Computed properties of Sr2In2O2S3 (C2/m)

This crystal was built from Sr2Bi2O2S3 (C2/m; itself a constructed crystal) by replacing Bi by In.

VASP relaxed the cell in r2SCAN, with PBE PAW potentials (O, S, Sr_sv, In_d), a 520 eV cutoff, Gaussian smearing of 0.02 eV. That geometry also served for the hybrid HSE06 (VASP). A copy was also relaxed with PBEsol (VASP) and the machine-learned potential MACE-MPA-0.

Computing times, on virtual CPUs of a shared Intel Xeon server
Method | k-points | One run
r2SCAN (VASP) | 7×7×7 | not given
r2SCAN (GPAW) | 7×7×7 | 25 min on 8 CPUs
PBEsol (VASP) | 7×7×7 | not given
mBJ (VASP) | 7×7×7 | not given
HSE06 (VASP) | 4×4×4 | not given
MACE-MPA-0 | n/a | under 1 s on 1 CPU
One run is the wall time to compute the 9-atom cell from scratch, at fixed geometry with those k-points, plus any analysis of its bands, orbitals and charges, which differs between methods.

The formation energy's elemental references include the S8 molecule.

{"space_group": "C2/m (No. 12)", "abc_angstrom": [12.637, 3.902, 9.425], "angles": [90, 124.9, 90], "sites": [["O", "4i", 0.2967, 0, 0.6574], ["S", "2a", 0, 0, 0], ["S", "4i", 0.3576, 0, 0.1978], ["Sr", "4i", 0.1, 0, 0.369], ["In", "4i", 0.6859, 0, 0.111]]}

Sr has 3 O at 2.42 to 2.44 and 1 S at 2.94 Å; In has 1 O at 2.06 and 5 S at 2.63 to 2.76 Å.

Property | Method and value
Band gap (eV) | r2SCAN gives 2.41, HSE06 gives 2.92, PBEsol gives 1.89
Formation energy (eV/atom) | r2SCAN gives −1.850, PBEsol gives −1.656, MACE-MPA-0 gives −1.650
Volume per atom (Å³) | r2SCAN gives 21.17, PBEsol gives 20.72, MACE-MPA-0 gives 21.59
Bulk modulus (GPa) | MACE-MPA-0 gives 51
Harmonic-mean electron mass (m_e) | r2SCAN gives 0.271, PBEsol gives 0.239

In r2SCAN the gap is nearly direct; the valence edge is mainly O p and S p; the conduction edge is mainly In s and S s.

At 0 K, MACE-MPA-0 finds no imaginary vibration in a supercell of 36 atoms.